Relaxed structures from a DFT study of the etch step (*O)3Si(OCH3) + H2O(g) → (*O)2Si(OCH3)(OH) + *OH (H2O breaking the Si-O back bond) on α-cristobalite SiO2(101) with 4.9 single silanols per nm²

They can include metastable forms, forms that only their symmetry keeps from distorting, and reference structures, such as a clean host or a free molecule. Many lattices were held, and may come from another functional. Learned potentials proposed many of the starting structures, and made any amorphous part.

A slab (1 C, 20 H, 65 O and 32 Si atoms), relaxed in r2SCAN+rVV10 with the first 40 atoms held:
118
Lattice="12.8567 0 0 -2.0524 12.6918 0 0 0 25" pbc="T T F"
H 7.08 2.814 6
H 3.353 5.987 6
H -0.375 9.16 6
H 8.755 12.333 6
H 1.73 0.184 6.474
H 10.859 3.357 6.474
H 7.132 6.53 6.474
H 3.405 9.703 6.474
O 5.86 1.102 7.332
O 2.133 4.275 7.332
O 11.262 7.448 7.332
O 7.535 10.621 7.332
Si 6.589 2.542 7.355
Si 2.862 5.715 7.355
Si -0.866 8.888 7.355
Si 8.264 12.061 7.355
Si 2.254 0.295 7.843
O 9.267 0.518 7.774
Si 11.383 3.467 7.843
O 5.539 3.691 7.774
Si 7.656 6.64 7.843
O 1.812 6.864 7.774
Si 3.929 9.813 7.843
O 10.941 10.037 7.774
O 0 2.816 7.898
O 9.129 5.989 7.898
O 5.402 9.162 7.898
O 1.675 12.335 7.898
Si 5.232 0.017 8.345
O 2.383 1.84 8.29
Si 1.505 3.19 8.345
O 11.512 5.013 8.29
Si 10.634 6.363 8.345
O 7.785 8.186 8.29
Si 6.907 9.536 8.345
O 4.058 11.358 8.29
O 7.806 2.577 8.414
O 4.078 5.75 8.414
O 0.351 8.923 8.414
O 9.481 12.096 8.414
Si 10.777 11.239 8.847
Si 9.108 1.718 8.851
O 10.407 2.678 8.866
Si 5.375 4.893 8.853
O 6.683 5.842 8.868
Si 1.649 8.066 8.854
O 2.955 9.018 8.868
O -0.771 12.189 8.867
O 5.28 0.625 9.84
O 1.552 3.841 9.819
O 10.639 6.99 9.833
O 6.943 10.173 9.823
O 8.935 1.124 10.342
O 10.551 10.665 10.337
O 5.152 4.337 10.356
O 1.433 7.514 10.359
O 0.156 2.125 11.213
O 5.523 8.482 11.244
Si 4.66 0.368 11.303
Si 0.907 3.559 11.265
O 9.251 5.342 11.338
Si 10.024 6.764 11.307
Si 6.3 9.906 11.273
O 1.819 11.644 11.301
O 3.63 1.57 11.627
O -0.133 4.737 11.625
O 5.253 11.089 11.614
O 9.011 7.965 11.666
Si 11.094 10.847 11.849
Si 9.448 1.325 11.867
Si 5.678 4.513 11.876
Si 1.952 7.662 11.886
O 7.149 3.877 12.03
O 3.435 7.051 12.03
O -0.299 10.176 11.981
O 10.932 0.728 12.085
O 9.544 2.891 12.242
O -1.592 12.405 12.248
Si 12.477 1.091 12.348
O 5.787 6.061 12.325
O 5.822 0.39 12.428
O 2.082 3.577 12.381
Si 8.679 4.245 12.383
O 11.226 6.779 12.388
Si 4.964 7.45 12.367
O 2.056 9.212 12.357
O 7.464 9.935 12.39
Si 1.213 10.59 12.364
O 8.431 0.517 12.821
Si 3.388 2.702 12.756
Si -0.349 5.872 12.765
O 0.946 6.84 12.85
Si 8.796 9.109 12.803
O 10.073 10.1 12.847
Si 5.104 12.218 12.768
O 4.674 3.688 12.857
O -0.174 1.784 13.812
O 5.189 8.092 13.844
O 1.318 11.346 13.81
O 8.729 4.796 13.914
H 4.998 9.032 13.976
H 0.727 1.749 14.165
O 3.05 1.99 14.182
O -0.699 5.164 14.186
O 4.954 11.389 14.153
H 3.413 1.106 14.316
H -0.419 4.248 14.303
H 9.587 5.069 14.263
O 8.633 8.482 14.284
H 6.056 2.934 14.433
H 7.786 8.067 14.481
H 1.131 10.825 14.596
H 7.449 3.306 14.909
O 6.79 2.602 14.964
C 4.978 12.01 15.446
H 6.223 0.048 15.543
H 5.928 12.524 15.605
H 4.859 11.221 16.189

A slab (1 C, 20 H, 65 O and 32 Si atoms), relaxed in r2SCAN+rVV10 with the first 40 atoms held:
118
Lattice="12.8567 0 0 -2.0524 12.6918 0 0 0 25" pbc="T T F"
H 7.08 2.814 6
H 3.353 5.987 6
H -0.375 9.16 6
H 8.755 12.333 6
H 1.73 0.184 6.474
H 10.859 3.357 6.474
H 7.132 6.53 6.474
H 3.405 9.703 6.474
O 5.86 1.102 7.332
O 2.133 4.275 7.332
O 11.262 7.448 7.332
O 7.535 10.621 7.332
Si 6.589 2.542 7.355
Si 2.862 5.715 7.355
Si -0.866 8.888 7.355
Si 8.264 12.061 7.355
Si 2.254 0.295 7.843
O 9.267 0.518 7.774
Si 11.383 3.467 7.843
O 5.539 3.691 7.774
Si 7.656 6.64 7.843
O 1.812 6.864 7.774
Si 3.929 9.813 7.843
O 10.941 10.037 7.774
O 0 2.816 7.898
O 9.129 5.989 7.898
O 5.402 9.162 7.898
O 1.675 12.335 7.898
Si 5.232 0.017 8.345
O 2.383 1.84 8.29
Si 1.505 3.19 8.345
O 11.512 5.013 8.29
Si 10.634 6.363 8.345
O 7.785 8.186 8.29
Si 6.907 9.536 8.345
O 4.058 11.358 8.29
O 7.806 2.577 8.414
O 4.078 5.75 8.414
O 0.351 8.923 8.414
O 9.481 12.096 8.414
Si 9.105 1.72 8.844
Si 1.645 8.059 8.849
Si 10.77 11.236 8.841
O 10.407 2.679 8.863
Si 5.376 4.89 8.86
O 6.681 5.846 8.865
O 2.951 9.017 8.872
O -0.774 12.181 8.87
O 1.632 3.939 9.769
O 10.677 7.018 9.818
O 6.88 10.176 9.839
O 5.287 0.55 9.879
O 8.949 1.143 10.348
O 1.414 7.435 10.321
O 10.472 10.642 10.313
O 5.21 4.301 10.361
O 0.83 1.96 11.157
O 9.437 5.2 11.213
Si 4.666 0.216 11.336
Si 1.197 3.528 11.256
Si 10.14 6.654 11.292
O 5.703 8.34 11.272
Si 6.377 9.807 11.331
O 1.807 11.502 11.256
O 11.366 0.952 11.409
Si 9.828 1.321 11.695
O 3.697 1.448 11.722
O -0.037 4.465 11.711
O -0.293 9.965 11.729
O 3.517 6.965 11.849
Si 2.005 7.519 11.823
O 9.092 7.787 11.764
Si -1.717 10.713 11.777
O 7.321 3.821 11.924
Si 5.824 4.409 11.863
O 5.343 10.902 11.913
Si -0.056 1.03 12.127
O -1.474 12.245 12.234
O 9.696 2.804 12.293
O 2.403 3.703 12.314
Si 8.838 4.175 12.322
O 11.378 6.63 12.328
Si 5.019 7.315 12.34
O 2.024 9.053 12.332
O 7.646 9.892 12.34
Si 1.164 10.415 12.266
O 5.868 5.944 12.358
O 5.757 0.079 12.529
H 7.59 12.046 12.739
O 9.357 0.274 12.842
Si 3.557 2.666 12.78
Si -0.24 5.69 12.763
O 1.087 6.615 12.804
Si 8.908 8.991 12.832
O 4.93 3.504 12.864
O 10.195 9.968 12.85
Si 4.626 11.603 13.192
O -0.138 1.721 13.607
O 1.033 11.168 13.71
O 8.895 4.844 13.797
O 5.083 7.96 13.821
H 4.619 8.821 13.902
O 3.806 10.394 13.937
H 0.683 1.664 14.115
H 8.24 0.118 14.15
O 3.063 2.063 14.213
H 9.765 4.997 14.186
O -0.628 5.059 14.211
H -0.427 4.12 14.313
O 8.709 8.462 14.341
H 0.695 10.645 14.442
O 5.476 12.206 14.419
H 3.446 1.214 14.458
H 7.943 7.908 14.526
C 3.451 10.461 15.324
H 2.776 9.627 15.527
H 2.95 11.403 15.558
H 4.344 10.37 15.945

A slab (1 C, 20 H, 65 O and 32 Si atoms), relaxed in r2SCAN+rVV10 with the first 40 atoms held:
118
Lattice="12.8567 0 0 -2.0524 12.6918 0 0 0 25" pbc="T T F"
H 7.08 2.814 6
H 3.353 5.987 6
H -0.375 9.16 6
H 8.755 12.333 6
H 1.73 0.184 6.474
H 10.859 3.357 6.474
H 7.132 6.53 6.474
H 3.405 9.703 6.474
O 5.86 1.102 7.332
O 2.133 4.275 7.332
O 11.262 7.448 7.332
O 7.535 10.621 7.332
Si 6.589 2.542 7.355
Si 2.862 5.715 7.355
Si -0.866 8.888 7.355
Si 8.264 12.061 7.355
Si 2.254 0.295 7.843
O 9.267 0.518 7.774
Si 11.383 3.467 7.843
O 5.539 3.691 7.774
Si 7.656 6.64 7.843
O 1.812 6.864 7.774
Si 3.929 9.813 7.843
O 10.941 10.037 7.774
O 0 2.816 7.898
O 9.129 5.989 7.898
O 5.402 9.162 7.898
O 1.675 12.335 7.898
Si 5.232 0.017 8.345
O 2.383 1.84 8.29
Si 1.505 3.19 8.345
O 11.512 5.013 8.29
Si 10.634 6.363 8.345
O 7.785 8.186 8.29
Si 6.907 9.536 8.345
O 4.058 11.358 8.29
O 7.806 2.577 8.414
O 4.078 5.75 8.414
O 0.351 8.923 8.414
O 9.481 12.096 8.414
Si 9.11 1.723 8.844
O 10.409 2.68 8.864
Si 5.378 4.892 8.855
O 6.679 5.849 8.865
Si 1.649 8.066 8.853
O 2.956 9.017 8.868
Si 10.776 11.237 8.852
O -0.773 12.188 8.867
O 5.274 0.62 9.844
O 1.541 3.837 9.821
O 10.672 7.018 9.816
O 6.897 10.158 9.838
O 8.947 1.147 10.342
O 1.433 7.492 10.349
O 10.527 10.67 10.342
O 5.193 4.312 10.354
O 0.133 2.128 11.222
O 9.17 5.368 11.191
Si 9.986 6.766 11.247
Si 4.602 0.364 11.288
Si 0.886 3.563 11.264
O 5.466 8.532 11.334
Si 6.265 9.941 11.305
O 1.746 11.654 11.26
O 3.596 1.59 11.599
O -0.158 4.748 11.605
O 8.978 7.977 11.586
O 5.283 11.171 11.67
Si 9.448 1.409 11.858
Si 5.669 4.513 11.892
Si 1.908 7.678 11.885
Si 11.062 10.841 11.861
O -0.333 10.186 11.987
O 10.901 0.77 12.134
O 7.151 3.916 12.131
O 3.38 7.05 12.09
O 9.573 2.979 12.207
Si 8.694 4.327 12.343
O 5.769 6.08 12.274
O 2.032 9.231 12.308
O -1.648 12.4 12.267
O 5.743 0.375 12.443
Si 12.46 1.105 12.371
O 2.05 3.59 12.387
O 11.138 6.744 12.381
Si 4.91 7.442 12.402
O 7.452 9.963 12.405
Si 1.18 10.61 12.375
Si 3.361 2.708 12.748
Si -0.402 5.877 12.743
O 8.371 0.682 12.813
O 4.632 3.707 12.84
O 0.868 6.874 12.833
Si 8.76 9.078 12.754
O 10.034 10.069 12.847
Si 5.087 12.333 12.784
O -0.161 1.802 13.827
O 8.93 5.019 13.802
O 1.296 11.301 13.828
O 5.007 8.049 13.913
H 9.84 4.978 14.135
H 0.748 1.762 14.163
O 3.003 1.972 14.156
O -0.767 5.154 14.157
O 8.415 8.346 14.166
H 3.337 1.073 14.283
H -0.404 4.274 14.311
H 8.732 7.442 14.288
H 5.895 8.158 14.277
O 4.981 11.719 14.29
H 1.858 10.794 14.479
H 6.881 10.96 14.725
H 3.349 9.174 14.97
H 3.779 10.636 14.956
C 6.111 11.595 15.171
O 3.085 10.041 15.306
H 6.529 12.579 15.387
H 5.751 11.139 16.093

A slab (1 C, 20 H, 65 O and 32 Si atoms), relaxed in r2SCAN+rVV10 with the first 40 atoms held:
118
Lattice="12.8567 0 0 -2.0524 12.6918 0 0 0 25" pbc="T T F"
H 7.08 2.814 6
H 3.353 5.987 6
H -0.375 9.16 6
H 8.755 12.333 6
H 1.73 0.184 6.474
H 10.859 3.357 6.474
H 7.132 6.53 6.474
H 3.405 9.703 6.474
O 5.86 1.102 7.332
O 2.133 4.275 7.332
O 11.262 7.448 7.332
O 7.535 10.621 7.332
Si 6.589 2.542 7.355
Si 2.862 5.715 7.355
Si -0.866 8.888 7.355
Si 8.264 12.061 7.355
Si 2.254 0.295 7.843
O 9.267 0.518 7.774
Si 11.383 3.467 7.843
O 5.539 3.691 7.774
Si 7.656 6.64 7.843
O 1.812 6.864 7.774
Si 3.929 9.813 7.843
O 10.941 10.037 7.774
O 0 2.816 7.898
O 9.129 5.989 7.898
O 5.402 9.162 7.898
O 1.675 12.335 7.898
Si 5.232 0.017 8.345
O 2.383 1.84 8.29
Si 1.505 3.19 8.345
O 11.512 5.013 8.29
Si 10.634 6.363 8.345
O 7.785 8.186 8.29
Si 6.907 9.536 8.345
O 4.058 11.358 8.29
O 7.806 2.577 8.414
O 4.078 5.75 8.414
O 0.351 8.923 8.414
O 9.481 12.096 8.414
Si 10.775 11.238 8.846
Si 9.111 1.721 8.852
O 10.41 2.68 8.864
Si 5.379 4.891 8.854
O 6.679 5.851 8.863
Si 1.651 8.063 8.851
O 2.95 9.025 8.868
O -0.77 12.184 8.87
O 1.549 3.862 9.806
O 10.69 7.023 9.813
O 6.899 10.186 9.827
O 5.206 0.604 9.851
O 5.21 4.297 10.346
O 1.465 7.463 10.341
O 10.514 10.664 10.332
O 8.969 1.153 10.359
O 0.239 2.115 11.229
O 9.231 5.345 11.188
Si 10.022 6.755 11.248
Si 0.923 3.584 11.259
O 5.472 8.567 11.305
Si 6.286 9.964 11.303
Si 4.635 0.46 11.354
O 1.804 11.739 11.525
O -0.166 4.731 11.596
O 9 7.953 11.59
O 3.635 1.679 11.681
O 5.315 11.186 11.716
Si 11.083 10.821 11.835
Si 9.515 1.394 11.868
Si 5.722 4.54 11.868
Si 1.963 7.639 11.871
O -0.308 10.144 11.902
O 10.987 0.784 12.104
O 7.193 3.913 12.105
O 3.442 7.039 12.089
O 9.611 2.963 12.234
O 5.864 6.118 12.181
Si 8.733 4.313 12.341
O 2.063 9.204 12.27
O -1.59 12.369 12.257
O 5.878 0.544 12.385
Si 12.547 1.094 12.37
O 2.089 3.695 12.365
O 11.18 6.755 12.379
Si 4.975 7.453 12.38
O 7.497 9.963 12.38
Si 1.177 10.543 12.395
Si -0.371 5.867 12.735
Si 8.79 9.066 12.746
Si 3.389 2.832 12.81
O 0.916 6.846 12.822
O 10.082 10.04 12.842
Si 5.129 12.381 12.797
O 8.495 0.625 12.854
O 4.682 3.808 12.862
O -0.061 1.77 13.829
O 8.953 5.024 13.795
O 5.131 8.028 13.888
O 1.146 11.028 13.961
H 0.861 1.791 14.139
H 9.856 4.97 14.144
O 2.987 2.211 14.239
O -0.736 5.165 14.159
H 6.032 8.111 14.225
O 8.441 8.343 14.162
H -0.334 4.308 14.347
H 8.724 7.424 14.265
O 4.809 11.849 14.296
H 0.885 10.355 14.597
H 6.577 10.766 14.596
H 3.619 1.587 14.7
H 1.961 12.313 14.92
H 5.396 0.214 15.104
C 5.775 11.244 15.164
O 4.469 0.368 15.348
H 5.262 10.489 15.76
H 6.204 12.006 15.818

A slab (1 C, 20 H, 65 O and 32 Si atoms), relaxed in r2SCAN+rVV10 with the first 40 atoms held:
118
Lattice="12.8567 0 0 -2.0524 12.6918 0 0 0 25" pbc="T T F"
H 7.08 2.814 6
H 3.353 5.987 6
H -0.375 9.16 6
H 8.755 12.333 6
H 1.73 0.184 6.474
H 10.859 3.357 6.474
H 7.132 6.53 6.474
H 3.405 9.703 6.474
O 5.86 1.102 7.332
O 2.133 4.275 7.332
O 11.262 7.448 7.332
O 7.535 10.621 7.332
Si 6.589 2.542 7.355
Si 2.862 5.715 7.355
Si -0.866 8.888 7.355
Si 8.264 12.061 7.355
Si 2.254 0.295 7.843
O 9.267 0.518 7.774
Si 11.383 3.467 7.843
O 5.539 3.691 7.774
Si 7.656 6.64 7.843
O 1.812 6.864 7.774
Si 3.929 9.813 7.843
O 10.941 10.037 7.774
O 0 2.816 7.898
O 9.129 5.989 7.898
O 5.402 9.162 7.898
O 1.675 12.335 7.898
Si 5.232 0.017 8.345
O 2.383 1.84 8.29
Si 1.505 3.19 8.345
O 11.512 5.013 8.29
Si 10.634 6.363 8.345
O 7.785 8.186 8.29
Si 6.907 9.536 8.345
O 4.058 11.358 8.29
O 7.806 2.577 8.414
O 4.078 5.75 8.414
O 0.351 8.923 8.414
O 9.481 12.096 8.414
Si 9.109 1.721 8.85
O 10.408 2.679 8.865
Si 5.379 4.891 8.851
O 6.679 5.851 8.864
Si 1.651 8.064 8.853
O 2.953 9.022 8.866
Si 10.78 11.237 8.852
O -0.773 12.192 8.867
O 5.228 0.657 9.826
O 1.533 3.845 9.816
O 10.667 7.015 9.819
O 6.889 10.185 9.828
O 5.205 4.287 10.339
O 1.466 7.47 10.344
O 10.57 10.656 10.344
O 8.946 1.14 10.351
O 0.112 2.17 11.24
O 9.191 5.37 11.224
Si 4.573 0.449 11.284
Si 0.873 3.601 11.262
Si 9.992 6.777 11.258
O 5.46 8.551 11.295
Si 6.257 9.958 11.295
O 1.762 11.712 11.314
O 3.568 1.663 11.625
O -0.164 4.798 11.587
O 8.982 7.989 11.591
O 5.261 11.17 11.695
Si 9.454 1.386 11.87
Si 5.692 4.523 11.866
Si 1.95 7.683 11.876
Si 11.084 10.859 11.868
O 10.913 0.763 12.143
O 7.162 3.906 12.131
O 3.417 7.058 12.123
O -0.308 10.218 12.061
O 9.569 2.957 12.216
O 5.822 6.098 12.186
O 2.083 9.253 12.227
O -1.63 12.423 12.235
O 5.774 0.503 12.372
Si 12.47 1.12 12.378
O 2.032 3.651 12.385
Si 8.705 4.313 12.358
O 11.147 6.784 12.392
Si 4.959 7.449 12.383
O 7.452 9.984 12.386
Si 1.223 10.612 12.384
Si -0.385 5.919 12.738
Si 8.761 9.107 12.743
O 8.396 0.633 12.839
Si 3.348 2.793 12.78
O 4.644 3.769 12.839
O 0.888 6.913 12.827
O 10.039 10.092 12.84
Si 5.046 12.367 12.761
O -0.137 1.781 13.845
O 8.935 4.977 13.83
O 5.166 8.031 13.885
O 1.341 11.197 13.891
H 0.771 1.726 14.184
O 2.998 2.141 14.212
H 9.848 4.948 14.154
O -0.743 5.2 14.156
H 6.084 8.094 14.184
O 8.396 8.392 14.162
H 8.798 7.536 14.348
H 2.213 11.194 14.3
O 4.69 11.835 14.265
H -0.306 4.364 14.355
H 3.721 1.686 14.706
H 6.636 11.17 14.694
H 5.682 0.469 15.068
C 5.638 11.195 15.14
H 5.3 10.177 15.331
O 5.139 1.143 15.517
H 5.718 1.907 15.604
H 5.677 11.757 16.075

A slab (1 C, 20 H, 65 O and 32 Si atoms), relaxed in r2SCAN+rVV10 with the first 40 atoms held:
118
Lattice="12.8567 0 0 -2.0524 12.6918 0 0 0 25" pbc="T T F"
H 7.08 2.814 6
H 3.353 5.987 6
H -0.375 9.16 6
H 8.755 12.333 6
H 1.73 0.184 6.474
H 10.859 3.357 6.474
H 7.132 6.53 6.474
H 3.405 9.703 6.474
O 5.86 1.102 7.332
O 2.133 4.275 7.332
O 11.262 7.448 7.332
O 7.535 10.621 7.332
Si 6.589 2.542 7.355
Si 2.862 5.715 7.355
Si -0.866 8.888 7.355
Si 8.264 12.061 7.355
Si 2.254 0.295 7.843
O 9.267 0.518 7.774
Si 11.383 3.467 7.843
O 5.539 3.691 7.774
Si 7.656 6.64 7.843
O 1.812 6.864 7.774
Si 3.929 9.813 7.843
O 10.941 10.037 7.774
O 0 2.816 7.898
O 9.129 5.989 7.898
O 5.402 9.162 7.898
O 1.675 12.335 7.898
Si 5.232 0.017 8.345
O 2.383 1.84 8.29
Si 1.505 3.19 8.345
O 11.512 5.013 8.29
Si 10.634 6.363 8.345
O 7.785 8.186 8.29
Si 6.907 9.536 8.345
O 4.058 11.358 8.29
O 7.806 2.577 8.414
O 4.078 5.75 8.414
O 0.351 8.923 8.414
O 9.481 12.096 8.414
Si 9.111 1.724 8.843
O 10.409 2.681 8.864
Si 5.378 4.891 8.855
O 6.68 5.849 8.865
Si 1.648 8.065 8.853
O 2.955 9.017 8.867
Si 10.776 11.237 8.852
O -0.773 12.188 8.867
O 5.274 0.616 9.846
O 1.539 3.835 9.822
O 10.667 7.018 9.817
O 6.9 10.157 9.838
O 8.949 1.147 10.34
O 1.434 7.491 10.348
O 10.528 10.67 10.343
O 5.192 4.311 10.353
O 0.123 2.131 11.223
O 9.161 5.374 11.194
Si 9.981 6.769 11.248
Si 4.6 0.362 11.289
Si 0.881 3.564 11.264
O 5.462 8.535 11.331
Si 6.262 9.944 11.302
O 1.74 11.654 11.261
O 3.596 1.591 11.599
O -0.162 4.749 11.604
O 8.976 7.983 11.59
O 5.281 11.178 11.657
Si 9.445 1.411 11.856
Si 5.665 4.513 11.891
Si 1.906 7.678 11.886
Si 11.058 10.844 11.863
O -0.337 10.188 11.996
O 10.896 0.771 12.142
O 7.146 3.915 12.133
O 3.378 7.051 12.097
O 9.57 2.982 12.201
Si 8.688 4.327 12.344
O 5.767 6.082 12.268
O 2.028 9.231 12.308
O -1.652 12.403 12.267
O 5.737 0.37 12.45
Si 12.456 1.107 12.373
O 2.044 3.586 12.388
O 11.133 6.744 12.384
Si 4.908 7.443 12.401
O 7.443 9.967 12.408
Si 1.177 10.61 12.379
Si 3.358 2.708 12.748
Si -0.405 5.877 12.742
O 8.364 0.687 12.808
O 4.627 3.71 12.84
O 0.864 6.874 12.832
Si 8.753 9.084 12.757
O 10.026 10.077 12.849
Si 5.085 12.331 12.781
O -0.162 1.802 13.829
O 8.925 5.013 13.805
O 1.3 11.3 13.832
O 5.016 8.05 13.911
H 9.836 4.973 14.136
H 0.747 1.761 14.163
O 3.002 1.97 14.156
O -0.767 5.155 14.158
O 8.407 8.352 14.168
H 3.338 1.072 14.282
H -0.403 4.274 14.309
H 8.734 7.453 14.295
H 5.91 8.162 14.262
O 4.997 11.703 14.28
H 1.868 10.793 14.48
H 7.071 11.611 14.591
H 3.352 9.179 14.966
H 3.783 10.64 14.966
C 6.135 11.559 15.149
O 3.087 10.044 15.307
H 6.062 10.587 15.641
H 6.113 12.35 15.9

A slab (1 C, 20 H, 65 O and 32 Si atoms), relaxed in r2SCAN+rVV10 with the first 40 atoms held:
118
Lattice="12.8567 0 0 -2.0524 12.6918 0 0 0 25" pbc="T T F"
H 7.08 2.814 6
H 3.353 5.987 6
H -0.375 9.16 6
H 8.755 12.333 6
H 1.73 0.184 6.474
H 10.859 3.357 6.474
H 7.132 6.53 6.474
H 3.405 9.703 6.474
O 5.86 1.102 7.332
O 2.133 4.275 7.332
O 11.262 7.448 7.332
O 7.535 10.621 7.332
Si 6.589 2.542 7.355
Si 2.862 5.715 7.355
Si -0.866 8.888 7.355
Si 8.264 12.061 7.355
Si 2.254 0.295 7.843
O 9.267 0.518 7.774
Si 11.383 3.467 7.843
O 5.539 3.691 7.774
Si 7.656 6.64 7.843
O 1.812 6.864 7.774
Si 3.929 9.813 7.843
O 10.941 10.037 7.774
O 0 2.816 7.898
O 9.129 5.989 7.898
O 5.402 9.162 7.898
O 1.675 12.335 7.898
Si 5.232 0.017 8.345
O 2.383 1.84 8.29
Si 1.505 3.19 8.345
O 11.512 5.013 8.29
Si 10.634 6.363 8.345
O 7.785 8.186 8.29
Si 6.907 9.536 8.345
O 4.058 11.358 8.29
O 7.806 2.577 8.414
O 4.078 5.75 8.414
O 0.351 8.923 8.414
O 9.481 12.096 8.414
Si 5.382 4.895 8.846
Si 9.102 1.716 8.857
O 10.406 2.669 8.868
O 6.679 5.854 8.861
Si 1.65 8.064 8.852
O 2.952 9.022 8.863
Si 10.782 11.238 8.855
O -0.773 12.195 8.863
O 5.248 0.643 9.835
O 1.511 3.83 9.827
O 10.645 7.033 9.813
O 6.966 10.181 9.817
O 5.22 4.309 10.338
O 1.458 7.471 10.34
O 8.875 1.12 10.357
O 10.605 10.67 10.357
H 5.315 11.987 10.926
O -0.068 2.274 11.247
Si 9.936 6.886 11.25
Si 6.217 9.985 11.23
Si 4.52 0.544 11.277
Si 0.79 3.648 11.255
O 9.061 5.525 11.253
O 5.421 8.581 11.256
O 5.144 11.186 11.438
O 1.702 11.817 11.364
O 3.483 1.774 11.486
O -0.184 4.907 11.537
O 8.976 8.146 11.549
Si 9.339 1.483 11.881
Si 5.656 4.587 11.873
Si 1.911 7.745 11.874
Si 11.043 10.955 11.895
O 9.541 3.076 12.045
O 10.772 0.817 12.197
O 7.114 3.968 12.196
O 5.78 6.161 12.191
O 3.375 7.13 12.157
O 2.018 9.324 12.163
O -0.353 10.356 12.208
O -1.728 12.538 12.194
Si 8.662 4.398 12.349
O 5.654 0.729 12.395
Si 12.33 1.201 12.38
O 1.912 3.634 12.425
O 11.09 6.86 12.387
Si 4.924 7.517 12.381
O 7.338 10.048 12.398
Si 1.21 10.697 12.436
Si 3.299 2.843 12.705
Si -0.433 5.999 12.71
Si 8.692 9.223 12.731
O 4.544 3.869 12.792
O 0.834 6.997 12.83
O 9.949 10.233 12.848
O 8.244 0.903 12.909
Si 6.775 0.619 13.538
O 8.965 4.952 13.849
H 5.052 11.125 13.849
O -0.268 1.848 13.854
O 5.142 8.155 13.856
O 1.453 11.219 13.948
O 3.094 2.112 14.139
H 9.901 4.976 14.103
O -0.799 5.24 14.109
O 8.345 8.469 14.132
H 0.618 1.724 14.22
H 6.053 8.21 14.176
H -0.352 4.407 14.297
H 2.367 11.284 14.254
O 4.656 11.876 14.304
H 8.86 7.695 14.38
O 6.334 1.738 14.625
H 3.903 1.845 14.595
H 7.99 2.771 15.341
C 7.174 2.141 15.709
H 7.585 1.273 16.234
H 6.567 2.722 16.404

A slab (1 C, 20 H, 65 O and 32 Si atoms), relaxed in r2SCAN+rVV10 with the first 40 atoms held:
118
Lattice="12.8567 0 0 -2.0524 12.6918 0 0 0 25" pbc="T T F"
H 7.08 2.814 6
H 3.353 5.987 6
H -0.375 9.16 6
H 8.755 12.333 6
H 1.73 0.184 6.474
H 10.859 3.357 6.474
H 7.132 6.53 6.474
H 3.405 9.703 6.474
O 5.86 1.102 7.332
O 2.133 4.275 7.332
O 11.262 7.448 7.332
O 7.535 10.621 7.332
Si 6.589 2.542 7.355
Si 2.862 5.715 7.355
Si -0.866 8.888 7.355
Si 8.264 12.061 7.355
Si 2.254 0.295 7.843
O 9.267 0.518 7.774
Si 11.383 3.467 7.843
O 5.539 3.691 7.774
Si 7.656 6.64 7.843
O 1.812 6.864 7.774
Si 3.929 9.813 7.843
O 10.941 10.037 7.774
O 0 2.816 7.898
O 9.129 5.989 7.898
O 5.402 9.162 7.898
O 1.675 12.335 7.898
Si 5.232 0.017 8.345
O 2.383 1.84 8.29
Si 1.505 3.19 8.345
O 11.512 5.013 8.29
Si 10.634 6.363 8.345
O 7.785 8.186 8.29
Si 6.907 9.536 8.345
O 4.058 11.358 8.29
O 7.806 2.577 8.414
O 4.078 5.75 8.414
O 0.351 8.923 8.414
O 9.481 12.096 8.414
Si 9.103 1.715 8.86
O 10.405 2.673 8.862
Si 5.381 4.893 8.85
O 6.681 5.85 8.862
Si 1.649 8.063 8.852
O 2.953 9.027 8.876
Si 10.782 11.239 8.853
O -0.771 12.194 8.865
O 5.232 0.66 9.824
O 1.522 3.825 9.827
O 10.649 7.015 9.821
O 6.913 10.175 9.823
O 5.205 4.309 10.343
O 1.45 7.473 10.34
O 8.905 1.133 10.356
O 10.611 10.664 10.353
O -0.021 2.216 11.23
O 5.598 8.351 11.191
Si 6.239 9.841 11.249
Si 4.567 0.502 11.283
Si 0.812 3.604 11.255
O 9.122 5.447 11.266
Si 9.967 6.827 11.268
H 4.184 10.698 11.261
O 1.896 11.696 11.366
O 3.428 1.628 11.535
O -0.176 4.845 11.557
O 8.992 8.072 11.588
O 5.056 10.898 11.625
Si 9.376 1.415 11.882
Si 5.676 4.473 11.885
Si 1.947 7.682 11.869
Si 11.086 10.922 11.883
O 9.587 3.003 12.128
O 7.152 3.864 12.126
O 3.422 7.062 12.073
O -0.289 10.329 12.137
O 10.819 0.748 12.167
O 2.077 9.254 12.215
O -1.674 12.495 12.221
O 5.787 6.016 12.333
O 5.698 0.761 12.384
Si 12.366 1.154 12.371
O 1.945 3.594 12.413
Si 8.685 4.323 12.354
O 11.134 6.82 12.394
Si 4.973 7.404 12.363
O 7.384 10.012 12.375
Si 1.265 10.638 12.437
Si 3.288 2.742 12.719
Si -0.401 5.944 12.727
Si 8.732 9.187 12.739
O 4.588 3.695 12.783
O 0.886 6.924 12.829
O 10.012 10.173 12.839
O 8.305 0.784 12.906
Si 6.822 0.571 13.519
H 4.904 11.066 13.728
O -0.244 1.827 13.838
O 5.116 8.153 13.794
O 8.91 4.911 13.856
O 1.455 11.196 13.944
O -0.755 5.2 14.133
H 0.642 1.707 14.206
O 3.02 2.063 14.17
H 9.831 4.921 14.156
H 6.005 8.224 14.167
O 8.375 8.479 14.16
H -0.349 4.34 14.295
H 2.365 11.295 14.26
O 4.602 11.818 14.256
H 8.884 7.709 14.431
H 3.793 1.736 14.646
O 6.455 1.702 14.621
H 8.331 2.247 15.349
C 7.312 2.059 15.702
H 6.925 2.977 16.145
H 7.33 1.269 16.458
